Relaxed structures: amorphous Ge19Te44Se37

A learned potential made each cell by melting and quenching, and DFT then relaxed it at 0 K.

A cell of the glass, with its volume free (19 Ge, 37 Se and 44 Te atoms), relaxed in r2SCAN+rVV10:
100
Lattice="15.1265 0 0 0 15.1265 0 0 0 15.1265" pbc="T T T"
Se 10.368 6.711 0.002
Te 12.99 13.862 0.246
Te 7.22 3.639 0.363
Se 0.954 4.291 0.426
Te 0.726 11.238 0.496
Te 14.617 7.836 0.605
Te 12.177 11.042 0.579
Se 14.337 1.097 0.771
Te 5.266 8.073 0.936
Te 3.424 1.907 1.031
Se 8.33 9.921 0.962
Te 5.548 0.115 1.134
Se 8.867 13.524 1.097
Ge 12.347 6.783 1.359
Ge 10.813 14.861 1.427
Te 4.949 4.137 1.786
Ge 9.46 7.999 1.775
Ge 9.908 11.507 1.753
Se 12.449 4.452 1.898
Ge 14.748 4.243 2.404
Te 8.954 2.892 2.624
Te 14.762 13.11 2.617
Te 3.57 13.38 2.798
Se 11.42 8.211 3.111
Te 7.636 6.952 3.312
Te 5.805 11.75 3.291
Te 4.693 9.281 3.411
Se 11.402 0.076 3.738
Se 14.965 2.285 3.755
Se 0.313 5.904 3.978
Te 9.6 5.148 4.093
Te 10.117 11.319 4.329
Te 1.64 11.85 4.313
Se 7.546 14.728 4.499
Ge 9.749 13.837 4.811
Se 3.078 3.56 5.045
Ge 0.698 3.91 5.243
Se 6.438 3.099 5.56
Te 3.783 0.651 5.678
Se 5.419 6.342 5.916
Se 13.552 12.249 6.021
Ge 7.653 1.174 6.303
Ge 8.398 4.217 6.324
Ge 0.658 13.057 6.443
Se 0.566 0.319 6.478
Se 4.526 13.424 6.502
Se 9.764 2.276 6.587
Se 3.93 10.08 6.671
Ge 3.784 4.895 6.869
Se 7.313 11.052 6.868
Te 13.143 0.201 7.08
Se 10.063 14.066 7.183
Ge 4.334 7.882 7.402
Te 12.948 3.026 7.501
Se 10.749 10.29 7.544
Se 0.237 3.773 7.577
Se 2.29 6.64 7.566
Ge 4.598 1.442 8.058
Se 8.097 5.735 8.11
Ge 12.841 11.287 8.085
Ge 9.15 11.997 8.05
Se 6.819 0.599 8.433
Se 12.033 6.219 8.374
Ge 5.555 10.53 8.41
Se 14.222 9.383 8.522
Se 1.392 12.181 8.518
Ge 3.485 13.347 8.621
Se 4.223 3.671 8.831
Se 5.592 8.342 9.379
Ge 10.063 5.416 9.457
Se 3.29 0.321 9.697
Te 12.779 13.03 10.02
Te 12.588 8.214 10.087
Se 4.859 12.064 10.076
Se 8.761 12.372 10.297
Te 10.183 2.972 10.441
Te 9.202 9.688 10.683
Te 12.844 3.132 10.965
Te 2.814 6.522 11.075
Te 9.754 6.817 11.628
Se 14.83 0.193 11.79
Te 0.396 5.543 11.864
Te 13.089 10.966 11.898
Te 1.421 13.413 11.994
Te 7.43 0.714 12.327
Te 6.86 9.75 12.317
Se 0.899 2.139 12.421
Te 6.855 6.779 12.508
Te 5.818 3.787 12.748
Te 10.066 0.032 12.862
Te 14.111 7.713 12.971
Te 10.682 10.451 13.185
Se 12.835 4.042 13.428
Te 4.118 5.911 13.472
Te 1.986 9.355 13.632
Te 5.668 14.222 13.667
Ge 14.661 2.757 14.31
Te 4.493 10.175 14.463
Te 2.194 13.38 14.585
Te 10.39 1.803 15.004

A cell of the glass, with its volume free (19 Ge, 37 Se and 44 Te atoms), relaxed in r2SCAN+rVV10:
100
Lattice="14.94 0 0 0 14.94 0 0 0 14.94" pbc="T T T"
Se 11.127 1.943 0.034
Se 12.94 13.281 0.032
Te 8.767 5.385 0.122
Ge 13.106 0.658 0.514
Te 12.634 6.326 0.688
Te 1.944 13.435 0.893
Ge 9.36 0.711 1.031
Te 7.446 2.417 1.383
Se 10.527 10.928 1.362
Ge 0.825 1.938 1.617
Se 5.528 6.483 1.753
Ge 8.94 12.638 1.809
Se 2.835 0.658 1.872
Se 1.371 4.249 1.904
Se 1.193 9.072 1.997
Ge 13.889 9.82 2.207
Ge 7.171 9.569 2.274
Te 12.459 4.054 2.361
Se 13.937 0.824 2.763
Se 5.044 8.549 2.773
Se 7.026 11.873 2.973
Se 9.943 14.456 2.997
Se 13.811 11.92 3.303
Ge 1.191 12.554 3.257
Se 4.617 2.946 3.526
Se 12.424 8.407 3.495
Ge 10.494 9.847 3.471
Te 9.549 4.473 3.663
Se 8.643 8.406 3.74
Ge 5.426 5.201 3.813
Ge 2.548 4.045 4.006
Se 2.684 10.986 4.25
Te 13.882 5.073 4.585
Se 3.466 6.074 4.876
Se 10.62 11.683 4.998
Se 1.305 14.218 4.98
Se 7.394 5.309 5.103
Te 0.664 3.098 5.577
Se 5.304 9.87 5.947
Ge 2.858 12.678 5.936
Te 11.238 0.35 5.962
Te 11.208 4.646 6.196
Se 5.085 13.513 6.215
Se 13.976 10.446 6.511
Ge 11.612 10.565 6.847
Te 10.473 8.265 7.073
Te 8.778 0.682 7.285
Te 6.153 7.972 7.417
Ge 5.652 11.59 7.532
Te 13.001 1.69 7.571
Te 0.111 6.824 7.754
Te 5.668 2.087 7.877
Te 8.817 4.374 7.869
Te 1.846 11.721 8.096
Se 7.947 11.594 8.16
Ge 8.323 9.2 8.305
Se 14.375 14.542 8.276
Te 3.109 1.275 8.497
Se 11.159 12.068 8.633
Te 14.241 9.241 8.741
Te 2.869 4.716 8.85
Te 12.813 5.071 8.88
Te 5.693 4.738 9.06
Te 2.623 7.421 9.48
Te 10.101 0.644 9.678
Te 4.129 11.582 9.674
Te 10.401 3.922 10.027
Ge 14.646 0.302 10.521
Te 6.123 14.318 10.455
Se 0.341 2.58 10.635
Te 5.351 7.544 10.559
Ge 11.592 10.946 10.705
Te 11.289 8.41 10.929
Te 8.553 8.526 10.869
Ge 2.661 2.018 10.999
Se 1.322 13.698 11.305
Se 13.771 11.684 11.436
Te 8.024 1.124 11.5
Te 14.829 6.266 11.742
Te 6.804 11.968 11.723
Se 12.621 0.537 11.836
Se 3.772 3.897 11.996
Se 10.303 12.271 12.226
Te 7.561 4.85 12.659
Ge 12.43 13.245 12.654
Te 2.754 0.241 12.882
Te 1.681 10.7 13.025
Te 12.584 5.171 13.143
Te 5.328 6.431 13.143
Te 1.483 6.61 13.906
Te 4.137 9.713 13.902
Te 5.395 12.128 14.135
Te 4.015 2.845 14.331
Se 14.804 1.901 14.383
Se 5.991 1.22 14.455
Ge 0.607 8.97 14.601
Te 7.618 9.385 14.619
Se 9.622 7.798 14.72
Se 8.551 13.808 14.68
Se 13.234 9.601 14.829

A cell of the glass, with its volume free (19 Ge, 37 Se and 44 Te atoms), relaxed in r2SCAN+rVV10:
100
Lattice="15.0563 0 0 0 15.0563 0 0 0 15.0563" pbc="T T T"
Ge 14.198 1.08 0.087
Se 9.704 13.511 0.158
Se 4.534 6.004 0.25
Te 7.619 9.948 0.311
Te 3.997 14.744 0.254
Se 12.057 10.494 0.471
Te 10.306 3.346 0.861
Te 15.051 3.276 1.288
Ge 3.249 7.654 1.4
Te 5.999 13.303 1.466
Te 13.533 14.152 1.639
Te 10.177 7.515 1.658
Se 2.275 2.224 1.882
Se 1.326 6.334 2.028
Te 9.056 11.675 1.986
Te 1.936 12.68 2.037
Se 7.936 6.389 2.143
Te 11.154 0.189 2.382
Ge 8.986 4.369 2.838
Te 0.375 10.618 2.954
Se 4.503 8.744 3.092
Se 7.403 2.537 3.216
Se 12.538 2.018 3.679
Se 4.566 4.98 3.671
Ge 2.757 3.221 3.967
Te 7.942 9.703 4.112
Ge 0.823 6.236 4.349
Te 13.363 11.697 4.428
Se 13.595 6.772 4.488
Se 10.163 4.905 4.826
Ge 4.229 7.173 4.831
Ge 5.975 3.319 4.917
Se 0.861 3.949 5.127
Te 5.647 13.695 5.085
Se 4.196 1.754 5.218
Ge 10.953 2.712 5.232
Te 10.418 9.639 5.276
Te 2.88 13.171 5.385
Te 9.152 0.806 5.457
Se 2.151 7.435 5.931
Te 6.356 11.138 5.977
Se 14.545 0.33 6.073
Se 6.092 7.484 6.2
Te 14.84 12.849 6.518
Se 10.834 14.267 6.655
Se 7.266 3.847 6.798
Te 13.51 6.329 7.009
Se 12.04 2.967 7.329
Ge 12.597 0.646 7.403
Ge 5.905 5.607 7.692
Te 8.807 10.03 7.779
Te 13.303 8.885 7.906
Te 0.823 9.982 7.929
Te 3.665 4.321 7.964
Te 2.566 14.404 7.951
Te 4.483 12.697 8.957
Se 1.134 2.544 9.239
Se 12.222 11.698 9.199
Se 10.204 8.432 9.302
Te 9.021 1.29 9.4
Se 3.86 8.21 9.358
Se 7.242 6.261 9.532
Te 5.494 1.782 9.609
Se 13.123 0.317 9.702
Ge 3.158 6.015 9.847
Te 6.93 10.562 10.008
Se 0.866 6.455 10.151
Ge 6.026 8.185 10.309
Te 0.556 11.505 10.279
Ge 11.68 13.661 10.496
Te 2.916 1.21 10.655
Ge 11.294 10.043 10.686
Se 9.312 14.109 10.696
Ge 0.347 4.206 10.758
Se 13.03 4.387 10.823
Te 9.84 3.263 11.067
Te 3.122 11.454 11.125
Te 5.769 14.692 11.363
Se 4.11 4.887 11.704
Te 12.716 8.295 12.023
Te 9.48 11.086 12.237
Se 6.007 8.134 12.69
Te 12.975 13.434 12.744
Se 9.472 6.255 12.848
Te 7.906 4.168 12.86
Se 0.809 3.79 13.061
Ge 13.486 3.975 13.142
Ge 4.107 6.789 13.104
Te 1.794 7.976 13.095
Te 7.185 1.08 13.36
Se 12.445 1.909 13.677
Se 1.029 0.266 13.847
Te 13.945 9.767 13.967
Ge 11.142 12.085 13.979
Te 6.205 11.951 14.082
Te 0.982 12.823 14.415
Se 13.08 5.812 14.6
Te 5.108 2.171 14.786
Ge 10.672 5.717 14.844
Se 2.709 9.438 15.004

A cell of the glass, with its volume free (19 Ge, 37 Se and 44 Te atoms), relaxed in r2SCAN+rVV10:
100
Lattice="14.9859 0 0 0 14.9859 0 0 0 14.9859" pbc="T T T"
Ge 11.603 0.641 0.056
Ge 9.081 13.01 0.298
Se 1.094 1.856 0.354
Ge 14.245 9.295 0.383
Te 4.302 5.149 0.677
Te 10.041 8.916 0.707
Ge 2.303 14.925 0.866
Te 12.399 2.926 1.041
Te 4.032 8.246 0.972
Se 7.836 7.475 1.15
Se 12.533 10.899 1.059
Te 9.877 4.007 1.303
Te 3.479 11.173 1.74
Se 10.451 14.334 1.683
Te 7.968 11.194 1.836
Te 4.569 0.509 2.05
Se 0.55 8.655 2.286
Te 0.937 13.336 2.394
Te 2.561 5.137 2.81
Se 12.361 6.191 2.897
Te 14.224 0.506 3.098
Ge 10.858 8.033 3.086
Se 6.747 12.9 3.411
Te 9.106 2.465 3.464
Ge 13.869 7.828 3.726
Se 3.234 0.914 4.185
Se 6.001 3.801 4.233
Te 3.791 7.249 4.32
Se 8.918 7.401 4.277
Se 12.294 9.54 4.251
Ge 3.71 3.202 4.407
Se 12.594 14.128 4.402
Te 3.489 11.19 4.483
Te 11.332 2.828 5.031
Se 9.921 11.256 5.304
Te 0.846 11.201 5.358
Ge 7.65 11.994 5.399
Se 0.124 6.905 5.498
Ge 5.024 5.399 5.717
Ge 8.935 9.171 5.893
Se 9.187 0.275 6.096
Se 6.671 9.895 6.082
Se 14.477 3.329 6.215
Se 3.222 4.061 6.583
Ge 0.755 8.93 6.667
Te 12.724 14.92 6.958
Te 0.279 1.04 7.126
Te 10.229 4.024 7.246
Se 6.532 6.288 7.263
Te 7.347 13.747 7.298
Se 9.968 7.933 7.619
Te 3.091 8.261 7.626
Te 3.861 13.813 7.726
Ge 8.847 1.908 7.832
Te 13.149 12.101 7.801
Te 6.243 2.033 7.994
Te 14.723 5.046 8.241
Se 14.009 9.214 8.292
Te 1.337 13.27 8.744
Ge 6.306 4.452 8.842
Te 5.184 11.693 8.859
Se 9.257 11.49 9.245
Ge 9.341 9.13 9.581
Se 9.952 1.177 9.823
Te 12.254 6.595 9.884
Te 3.011 2.717 9.983
Se 8.334 4.937 9.981
Se 4.295 4.951 10
Te 2.569 9.66 9.954
Te 11.52 12.355 9.969
Te 6.81 8.752 10.255
Te 0.338 8.036 10.479
Te 14.856 3.7 10.595
Se 8.434 14.566 10.666
Se 1.105 14.977 10.669
Se 5.051 14.863 11.112
Se 5.488 12.592 11.348
Te 11.021 8.576 11.433
Te 12.258 4.39 11.565
Ge 2.919 0.04 12.234
Ge 7.7 4.47 12.227
Te 13.867 11.045 12.153
Te 2.147 6.608 12.387
Ge 8.289 0.642 12.81
Te 7.506 9.58 12.772
Se 6.714 2.443 12.869
Te 2.473 2.503 12.923
Se 5.89 5.906 12.885
Se 10.454 1.531 13.145
Se 9.503 5.645 13.252
Te 4.035 8.668 13.284
Se 10.191 12.195 13.331
Ge 7.699 7.159 13.806
Te 0.887 10.761 14.012
Ge 12.482 12.224 14.009
Te 13.222 7.231 14.087
Se 3.093 13.534 14.053
Se 13.469 14.38 14.246
Se 7.216 14.187 14.38
Te 0.56 5.861 14.495

A cell of the glass, with its volume free (19 Ge, 37 Se and 44 Te atoms), relaxed in r2SCAN+rVV10:
100
Lattice="14.9115 0 0 0 14.9115 0 0 0 14.9115" pbc="T T T"
Te 7.885 10.818 0.395
Se 12.102 6.062 0.611
Te 5.408 12.066 0.747
Te 2.494 14.594 0.719
Te 14.425 5.044 0.916
Te 8.106 6.211 1.14
Te 2.29 7.392 1.089
Se 2.729 3.812 1.168
Te 10.333 3.109 1.534
Ge 14.472 11.28 1.514
Se 10.696 12.583 1.515
Te 3.988 1.672 1.927
Te 4.864 7.924 1.859
Se 13.391 9.221 1.927
Te 13.019 13.439 1.913
Te 9.836 8.047 2.229
Te 7.933 1.01 2.427
Se 8.348 10.029 2.819
Te 4.568 10.44 2.866
Se 13.872 1.807 3.008
Te 6.401 13.786 3.43
Te 11.399 1.46 3.522
Se 6.617 2.963 3.505
Ge 8.358 4.721 3.493
Te 0.992 7.022 3.488
Se 1.022 11.576 3.461
Te 1.847 4.565 4.418
Se 12.777 5.319 4.376
Ge 14.37 3.541 4.599
Se 6.755 6.196 4.787
Te 10.702 12.582 5.142
Ge 14.35 11.459 5.223
Se 13.088 9.438 5.372
Te 1.153 0.635 5.589
Se 3.812 12.622 5.583
Se 7.24 14.537 5.825
Se 12.999 13.329 5.902
Se 3.705 8.674 6.004
Te 3.699 1.538 6.088
Te 9.728 3.05 6.101
Ge 11.386 5.062 6.255
Se 10.256 7.139 6.323
Se 14.506 2.363 6.691
Ge 8.066 6.271 6.734
Te 4.65 4.976 6.972
Ge 3.269 10.777 6.973
Ge 5.526 13.547 7.079
Se 0.745 6.921 7.182
Ge 14.402 8.919 7.276
Se 0.766 11.054 7.321
Te 9.752 11.199 7.434
Ge 4.816 7.444 7.779
Te 10.926 0.234 7.931
Se 8.375 4.229 7.959
Se 7.106 7.991 8.06
Se 12.52 4.528 8.278
Te 6.497 11.494 8.349
Te 4.317 0.46 8.538
Ge 14.035 6.272 8.809
Te 2.899 4.166 9.007
Te 0.449 14.217 9.086
Se 13.081 8.455 9.181
Se 3.973 11.197 9.161
Te 11.159 12.741 9.341
Te 7.483 1.12 9.717
Se 3.822 7.913 9.893
Te 10.175 1.882 10.053
Te 14.355 1.575 10.293
Se 9.751 7.029 10.299
Te 9.543 9.608 10.516
Se 6.403 4.974 10.595
Se 0.193 5.317 10.674
Ge 4.095 5.707 10.728
Se 1.086 10.695 11.01
Ge 1.178 13.081 11.324
Te 7.163 13.916 11.437
Te 6.994 9.634 11.516
Te 12.492 0.023 11.634
Se 3.506 13.346 11.835
Te 12.893 4.536 11.897
Ge 8.165 6.163 11.87
Se 3.252 2.245 12.341
Ge 6.751 2.911 12.409
Te 9.33 3.987 12.695
Se 3.092 5.93 12.866
Ge 14.82 10.264 13.017
Te 12.469 11.364 13.249
Se 14.708 7.928 13.271
Te 14.5 13.86 13.28
Ge 3.793 0.176 13.424
Se 7.454 7.872 13.384
Se 11.131 9.131 13.452
Te 14.242 3.14 13.764
Te 6.403 0.11 13.903
Ge 3.834 3.928 13.97
Te 11.266 1.343 14.414
Te 9.74 13.956 14.382
Se 6.107 4.061 14.497
Ge 12.836 8.18 14.74
Se 1.289 11.211 14.765

A cell of the glass, with its volume free (19 Ge, 37 Se and 44 Te atoms), relaxed in r2SCAN+rVV10:
100
Lattice="14.999 0 0 0 14.999 0 0 0 14.999" pbc="T T T"
Se 7.358 7.469 0.236
Ge 13.235 6.622 0.282
Te 5.926 0.945 0.428
Se 14.094 8.869 0.425
Se 4.398 5.012 0.526
Te 0.905 12.034 1.046
Te 1.726 2.137 1.114
Se 11.03 6.498 1.122
Ge 4.253 2.757 1.333
Se 14.765 5.144 1.434
Se 10.19 1.323 1.539
Ge 6.276 5.912 1.692
Te 7.718 12.089 1.78
Te 12.114 2.989 1.856
Se 13.819 1.164 2.402
Te 7.834 3.951 2.47
Te 3.886 13.415 2.457
Se 12.409 11.442 2.609
Ge 13.368 9.284 2.65
Te 1.927 7.619 2.853
Te 8.814 9.954 3.162
Se 5.41 7.466 3.266
Te 2.783 11.005 3.288
Te 11.935 7.216 3.428
Se 4.578 2.574 3.725
Te 6.368 13.528 3.698
Te 2.263 1.632 4.159
Ge 13.136 0.415 4.541
Te 0.317 9.109 4.471
Se 11.168 14.077 4.593
Te 7.409 7.849 4.795
Ge 12.814 12.345 4.783
Te 2.754 5.756 4.938
Se 14.785 13.729 4.934
Te 0.719 3.97 5.03
Ge 8.379 4.061 5.023
Se 8.903 1.736 5.464
Te 9.09 11.799 5.484
Se 10.589 4.862 5.601
Te 4.365 10.375 5.704
Se 13.156 2.013 6.287
Te 6.803 5.523 6.444
Ge 10.855 2.661 6.511
Te 13.216 6.61 6.532
Se 12.647 10.801 6.542
Te 3.155 12.454 6.961
Se 9.222 9.769 7.054
Te 5.146 14.451 7.051
Te 4.049 3.948 7.293
Te 14.961 10.925 7.817
Se 9.454 13.318 7.815
Se 0.26 7.32 7.88
Te 2.065 2.228 8.171
Te 11.125 6.973 8.464
Se 10.527 2.535 8.841
Se 3.758 6.019 8.765
Ge 8.698 11.375 8.791
Te 0.026 13.488 8.855
Se 7.051 7.964 9.036
Se 6.364 11.648 9.133
Te 4.096 0.628 9.267
Te 12.534 4.029 9.522
Te 7.458 4.094 9.605
Ge 5.865 6.089 9.938
Te 2.326 11.336 9.932
Te 12.56 8.486 10.239
Se 3.658 9.084 10.249
Te 14.605 6.59 10.276
Ge 5.953 9.64 10.299
Se 11.542 14.438 10.488
Te 14.444 2.231 10.585
Se 10.144 10.958 10.645
Te 13.479 12.878 11.119
Se 6.088 14.267 11.68
Te 8.199 0.736 11.796
Ge 12.519 1.094 11.875
Ge 6.882 2.998 11.879
Te 9.589 6.962 11.874
Te 0.566 10.558 12.119
Se 4.523 2.779 12.157
Se 5.295 6.367 12.208
Ge 9.061 9.519 12.22
Se 6.745 9.899 12.546
Se 10.737 2.498 12.712
Ge 4.757 0.623 13.125
Se 13.388 5.551 13.138
Te 1.769 7.16 13.056
Te 2.533 14.302 13.056
Ge 7.475 6.242 13.196
Se 4.001 12.209 13.321
Se 1.387 2.921 13.613
Se 7.871 3.993 13.823
Se 9.648 13.756 13.767
Se 13.152 0.179 14.034
Te 11.728 12.221 14.076
Ge 0.557 5.056 14.16
Ge 2.193 10.884 14.163
Ge 10.85 0.735 14.365
Te 10.122 10.033 14.544
Te 3.472 8.619 14.643
